Relaxed structures: Na2SnBr4

In Na2SnBr4, one Sn atom in 4 was replaced by In, Tl or Pb. All runs used one cell of 28 atoms, in which the atoms and the lattice relaxed.

Na2SnBr4 (Cmmm), relaxed in HSE06 (our DFT code):
{"group": "Cmmm", "cell": {"a": 8.522, "b": 12.242, "c": 4.311}, "sites": [["Br", "4g", 0.2434, 0.5, 0], ["Br", "4j", 0, 0.2565, 0.5], ["Na", "4e", 0.25, 0.25, 0], ["Sn", "2c", 0, 0.5, 0.5]]}

Na2SnBr4 (Cmmm), relaxed in r2SCAN+rVV10 (our DFT code):
{"group": "Cmmm", "cell": {"a": 8.281, "b": 11.925, "c": 4.233}, "sites": [["Br", "4g", 0.2459, 0, 0], ["Br", "4j", 0, 0.2505, 0.5], ["Na", "4e", 0.25, 0.25, 0], ["Sn", "2c", 0, 0.5, 0.5]]}

Na2SnBr4 (Cmmm), relaxed in r2SCAN0 (our DFT code):
{"group": "Cmmm", "cell": {"a": 8.393, "b": 12.085, "c": 4.275}, "sites": [["Br", "4g", 0.2477, 0.5, 0], ["Br", "4j", 0, 0.2541, 0.5], ["Na", "4e", 0.25, 0.25, 0], ["Sn", "2c", 0, 0.5, 0.5]]}

Na2SnBr4 (Cmmm), relaxed in AM05 (SIESTA):
{"group": "Cmmm", "cell": {"a": 8.465, "b": 12.095, "c": 4.269}, "sites": [["Br", "4g", 0.248, 0.5, 0], ["Br", "4j", 0, 0.2533, 0.5], ["Na", "4e", 0.25, 0.25, 0], ["Sn", "2c", 0, 0.5, 0.5]]}

In substituting for Sn in Na2SnBr4 (Cmmm), 1 in 4, spin-polarized, relaxed in HSE06 (our DFT code):
{"group": "Fmmm", "cell": {"a": 8.598, "b": 17.045, "c": 24.425}, "sites": [["Br", "8i", 0, 0, 0.1194], ["Br", "8i", 0, 0, 0.3781], ["Br", "16k", 0.25, 0.128, 0.25], ["Br", "16m", 0, 0.2497, 0.3721], ["Br", "16o", 0.2448, 0.1196, 0], ["In", "4a", 0, 0, 0], ["Na", "32p", 0.2493, 0.1248, 0.1246], ["Sn", "4b", 0, 0, 0.5], ["Sn", "8c", 0, 0.25, 0.25]]}

In substituting for Sn in Na2SnBr4 (Cmmm), 1 in 4, spin-polarized, relaxed in PBEsol (our DFT code):
{"group": "Fmmm", "cell": {"a": 8.456, "b": 16.781, "c": 24.005}, "sites": [["Br", "8i", 0, 0, 0.1208], ["Br", "8i", 0, 0, 0.3768], ["Br", "16k", 0.25, 0.1259, 0.25], ["Br", "16m", 0, 0.2497, 0.3732], ["Br", "16o", 0.2451, 0.1219, 0], ["In", "4a", 0, 0, 0], ["Na", "32p", 0.2495, 0.1248, 0.1247], ["Sn", "4b", 0, 0, 0.5], ["Sn", "8c", 0, 0.25, 0.25]]}

In substituting for Sn in Na2SnBr4 (Cmmm), 1 in 4, spin-polarized, relaxed in r2SCAN (our DFT code):
{"group": "Fmmm", "cell": {"a": 8.527, "b": 16.823, "c": 24.134}, "sites": [["Br", "8i", 0, 0, 0.121], ["Br", "8i", 0, 0, 0.3765], ["Br", "16k", 0.25, 0.1252, 0.25], ["Br", "16m", 0, 0.2497, 0.3736], ["Br", "16o", 0.2448, 0.1224, 0], ["In", "4a", 0, 0, 0], ["Na", "32p", 0.2494, 0.1248, 0.1247], ["Sn", "4b", 0, 0, 0.5], ["Sn", "8c", 0, 0.25, 0.25]]}

In substituting for Sn in Na2SnBr4 (Cmmm), 1 in 4, spin-polarized, relaxed in r2SCAN+rVV10 (our DFT code):
{"group": "Fmmm", "cell": {"a": 8.441, "b": 16.55, "c": 23.792}, "sites": [["Br", "8i", 0, 0, 0.1224], ["Br", "8i", 0, 0, 0.375], ["Br", "16k", 0.25, 0.1226, 0.25], ["Br", "16m", 0, 0.2496, 0.375], ["Br", "16o", 0.2448, 0.125, 0], ["In", "4a", 0, 0, 0], ["Na", "32p", 0.2494, 0.1248, 0.1247], ["Sn", "4b", 0, 0, 0.5], ["Sn", "8c", 0, 0.25, 0.25]]}

In substituting for Sn in Na2SnBr4 (Cmmm), 1 in 4, spin-polarized, relaxed in r2SCAN0 (our DFT code):
{"group": "Fmmm", "cell": {"a": 8.522, "b": 16.782, "c": 24.108}, "sites": [["Br", "8i", 0, 0, 0.1204], ["Br", "8i", 0, 0, 0.3768], ["Br", "16k", 0.25, 0.1258, 0.25], ["Br", "16m", 0, 0.2496, 0.3733], ["Br", "16o", 0.2443, 0.1216, 0], ["In", "4a", 0, 0, 0], ["Na", "32p", 0.2493, 0.1248, 0.1247], ["Sn", "4b", 0, 0, 0.5], ["Sn", "8c", 0, 0.25, 0.25]]}

In substituting for Sn in Na2SnBr4 (Cmmm), 1 in 4, spin-polarized, relaxed in AM05 (SIESTA):
{"group": "Fmmm", "cell": {"a": 8.522, "b": 16.928, "c": 24.14}, "sites": [["Br", "8i", 0, 0, 0.1236], ["Br", "8i", 0, 0, 0.3785], ["Br", "16k", 0.25, 0.1258, 0.25], ["Br", "16m", 0, 0.2497, 0.1264], ["Br", "16o", 0.2458, 0.1223, 0.5], ["In", "4b", 0, 0, 0.5], ["Na", "32p", 0.2496, 0.1249, 0.3752], ["Sn", "4a", 0, 0, 0], ["Sn", "8c", 0, 0.25, 0.25]]}

Tl substituting for Sn in Na2SnBr4 (Cmmm), 1 in 4, spin-polarized, relaxed in HSE06 (our DFT code):
{"group": "Fmmm", "cell": {"a": 8.765, "b": 16.881, "c": 24.53}, "sites": [["Br", "8i", 0, 0, 0.1311], ["Br", "8i", 0, 0, 0.3846], ["Br", "16k", 0.25, 0.1289, 0.25], ["Br", "16m", 0, 0.2489, 0.3716], ["Br", "16o", 0.2137, 0.1214, 0.5], ["Na", "32p", 0.2425, 0.124, 0.1258], ["Sn", "4b", 0, 0, 0.5], ["Sn", "8c", 0, 0.25, 0.25], ["Tl", "4a", 0, 0, 0]]}

Tl substituting for Sn in Na2SnBr4 (Cmmm), 1 in 4, spin-polarized, relaxed in PBEsol (our DFT code):
{"group": "Fmmm", "cell": {"a": 8.601, "b": 16.572, "c": 24.09}, "sites": [["Br", "8i", 0, 0, 0.1171], ["Br", "8i", 0, 0, 0.3682], ["Br", "16k", 0.25, 0.1263, 0.25], ["Br", "16m", 0, 0.2481, 0.1272], ["Br", "16o", 0.2162, 0.1247, 0], ["Na", "32p", 0.2427, 0.1243, 0.3747], ["Sn", "4a", 0, 0, 0], ["Sn", "8c", 0, 0.25, 0.25], ["Tl", "4b", 0, 0, 0.5]]}

Tl substituting for Sn in Na2SnBr4 (Cmmm), 1 in 4, spin-polarized, relaxed in r2SCAN (our DFT code):
{"group": "Fmmm", "cell": {"a": 8.686, "b": 16.661, "c": 24.212}, "sites": [["Br", "8i", 0, 0, 0.1172], ["Br", "8i", 0, 0, 0.3677], ["Br", "16k", 0.25, 0.1261, 0.25], ["Br", "16m", 0, 0.2487, 0.1268], ["Br", "16o", 0.2153, 0.1241, 0], ["Na", "32p", 0.2429, 0.1242, 0.3745], ["Sn", "4a", 0, 0, 0], ["Sn", "8c", 0, 0.25, 0.25], ["Tl", "4b", 0, 0, 0.5]]}

Tl substituting for Sn in Na2SnBr4 (Cmmm), 1 in 4, spin-polarized, relaxed in r2SCAN+rVV10 (our DFT code):
{"group": "Fmmm", "cell": {"a": 8.598, "b": 16.385, "c": 23.855}, "sites": [["Br", "8i", 0, 0, 0.1336], ["Br", "8i", 0, 0, 0.3813], ["Br", "16k", 0.25, 0.1235, 0.25], ["Br", "16m", 0, 0.2485, 0.3747], ["Br", "16o", 0.2162, 0.1268, 0.5], ["Na", "32p", 0.2431, 0.1242, 0.1252], ["Sn", "4b", 0, 0, 0.5], ["Sn", "8c", 0, 0.25, 0.25], ["Tl", "4a", 0, 0, 0]]}

Tl substituting for Sn in Na2SnBr4 (Cmmm), 1 in 4, spin-polarized, relaxed in r2SCAN0 (our DFT code):
{"group": "Fmmm", "cell": {"a": 8.689, "b": 16.616, "c": 24.19}, "sites": [["Br", "8i", 0, 0, 0.1322], ["Br", "8i", 0, 0, 0.3836], ["Br", "16k", 0.25, 0.1267, 0.25], ["Br", "16m", 0, 0.2488, 0.3729], ["Br", "16o", 0.2139, 0.1231, 0.5], ["Na", "32p", 0.243, 0.1241, 0.1255], ["Sn", "4b", 0, 0, 0.5], ["Sn", "8c", 0, 0.25, 0.25], ["Tl", "4a", 0, 0, 0]]}

Tl substituting for Sn in Na2SnBr4 (Cmmm), 1 in 4, spin-polarized, relaxed in AM05 (SIESTA):
{"group": "Fmmm", "cell": {"a": 8.654, "b": 16.731, "c": 24.232}, "sites": [["Br", "8i", 0, 0, 0.1322], ["Br", "8i", 0, 0, 0.3824], ["Br", "16k", 0.25, 0.1262, 0.25], ["Br", "16m", 0, 0.248, 0.3731], ["Br", "16o", 0.2159, 0.1253, 0.5], ["Na", "32p", 0.2424, 0.1244, 0.1253], ["Sn", "4b", 0, 0, 0.5], ["Sn", "8c", 0, 0.25, 0.25], ["Tl", "4a", 0, 0, 0]]}

Pb substituting for Sn in Na2SnBr4 (Cmmm), 1 in 4, relaxed in HSE06 (our DFT code):
{"group": "Fmmm", "cell": {"a": 8.647, "b": 17.046, "c": 24.522}, "sites": [["Br", "8i", 0, 0, 0.1232], ["Br", "8i", 0, 0, 0.3783], ["Br", "16k", 0.25, 0.1286, 0.25], ["Br", "16m", 0, 0.2498, 0.1284], ["Br", "16o", 0.2467, 0.1229, 0.5], ["Na", "32p", 0.2495, 0.1251, 0.3748], ["Pb", "4a", 0, 0, 0], ["Sn", "4b", 0, 0, 0.5], ["Sn", "8c", 0, 0.25, 0.25]]}

Pb substituting for Sn in Na2SnBr4 (Cmmm), 1 in 4, relaxed in PBEsol (our DFT code):
{"group": "Fmmm", "cell": {"a": 8.501, "b": 16.779, "c": 24.089}, "sites": [["Br", "8i", 0, 0, 0.1245], ["Br", "8i", 0, 0, 0.3771], ["Br", "16k", 0.25, 0.1264, 0.25], ["Br", "16m", 0, 0.2498, 0.1272], ["Br", "16o", 0.2466, 0.1252, 0.5], ["Na", "32p", 0.2496, 0.1251, 0.3748], ["Pb", "4a", 0, 0, 0], ["Sn", "4b", 0, 0, 0.5], ["Sn", "8c", 0, 0.25, 0.25]]}

Pb substituting for Sn in Na2SnBr4 (Cmmm), 1 in 4, relaxed in r2SCAN (our DFT code):
{"group": "Fmmm", "cell": {"a": 8.574, "b": 16.828, "c": 24.222}, "sites": [["Br", "8i", 0, 0, 0.1232], ["Br", "8i", 0, 0, 0.3752], ["Br", "16k", 0.25, 0.1258, 0.25], ["Br", "16m", 0, 0.2498, 0.3731], ["Br", "16o", 0.2466, 0.1257, 0], ["Na", "32p", 0.2495, 0.1251, 0.1252], ["Pb", "4b", 0, 0, 0.5], ["Sn", "4a", 0, 0, 0], ["Sn", "8c", 0, 0.25, 0.25]]}

Pb substituting for Sn in Na2SnBr4 (Cmmm), 1 in 4, relaxed in r2SCAN+rVV10 (our DFT code):
{"group": "Fmmm", "cell": {"a": 8.487, "b": 16.558, "c": 23.875}, "sites": [["Br", "8i", 0, 0, 0.1247], ["Br", "8i", 0, 0, 0.3738], ["Br", "16k", 0.25, 0.1232, 0.25], ["Br", "16m", 0, 0.2498, 0.3746], ["Br", "16o", 0.2467, 0.1283, 0], ["Na", "32p", 0.2496, 0.1251, 0.1252], ["Pb", "4b", 0, 0, 0.5], ["Sn", "4a", 0, 0, 0], ["Sn", "8c", 0, 0.25, 0.25]]}

Pb substituting for Sn in Na2SnBr4 (Cmmm), 1 in 4, relaxed in r2SCAN0 (our DFT code):
{"group": "Fmmm", "cell": {"a": 8.574, "b": 16.785, "c": 24.2}, "sites": [["Br", "8i", 0, 0, 0.1244], ["Br", "8i", 0, 0, 0.3771], ["Br", "16k", 0.25, 0.1264, 0.25], ["Br", "16m", 0, 0.2498, 0.1272], ["Br", "16o", 0.2467, 0.1251, 0.5], ["Na", "32p", 0.2495, 0.1251, 0.3748], ["Pb", "4a", 0, 0, 0], ["Sn", "4b", 0, 0, 0.5], ["Sn", "8c", 0, 0.25, 0.25]]}

Pb substituting for Sn in Na2SnBr4 (Cmmm), 1 in 4, relaxed in AM05 (SIESTA):
{"group": "Fmmm", "cell": {"a": 8.56, "b": 16.928, "c": 24.214}, "sites": [["Br", "8i", 0, 0, 0.1249], ["Br", "8i", 0, 0, 0.3767], ["Br", "16k", 0.25, 0.1262, 0.25], ["Br", "16m", 0, 0.2498, 0.1268], ["Br", "16o", 0.2466, 0.1252, 0.5], ["Na", "32p", 0.2497, 0.1251, 0.3748], ["Pb", "4a", 0, 0, 0], ["Sn", "4b", 0, 0, 0.5], ["Sn", "8c", 0, 0.25, 0.25]]}
